Relaxed crystal structures

La2O3 (R-3c), relaxed in r2SCAN:
{"group": "R-3c", "cell": {"a": 6.251, "c": 15.627}, "sites": [["La", "12c", 0, 0, 0.3626], ["O", "18e", 0.2856, 0, 0.25]]}

La2TiO5 (Cmc21), relaxed in r2SCAN:
{"group": "Cmc2_1", "cell": {"a": 15.416, "b": 5.803, "c": 5.589}, "sites": [["La", "8b", 0.1703, 0.2242, 0.25], ["Ti", "4a", 0, 0.6815, 0.2313], ["O", "8b", 0.2394, 0.4996, 0.0043], ["O", "8b", 0.0941, 0.8341, 0.309], ["O", "4a", 0, 0.3958, 0.3986]]}

La2O3 (Pnma), relaxed in r2SCAN:
{"group": "Pnma", "cell": {"a": 6.304, "b": 3.6, "c": 13.967}, "sites": [["La", "4c", 0.2035, 0.25, 0.1958], ["La", "4c", 0.7517, 0.25, 0.5572], ["O", "4c", 0.0455, 0.25, 0.3824], ["O", "4c", 0.1157, 0.25, 0.78], ["O", "4c", 0.8512, 0.25, 0.9397]]}

La2O3 (Pbcn), relaxed in r2SCAN:
{"group": "Pbcn", "cell": {"a": 8.921, "b": 6.189, "c": 6.248}, "sites": [["La", "8d", 0.1171, 0.7522, 0.0254], ["O", "8d", 0.8544, 0.6085, 0.103], ["O", "4c", 0, 0.039, 0.25]]}
